Relaxed crystal structures

RbMgH3 (P63/mmc), relaxed in r2SCAN:
{"group": "P6_3/mmc", "cell": {"a": 5.922, "c": 9.689}, "sites": [["Rb", "2a", 0, 0, 0], ["Rb", "2c", "1/3", "2/3", 0.25], ["Mg", "4f", "1/3", "2/3", 0.6107], ["H", "6g", 0.5, 0, 0], ["H", "6h", 0.1903, 0.3806, 0.75]]}
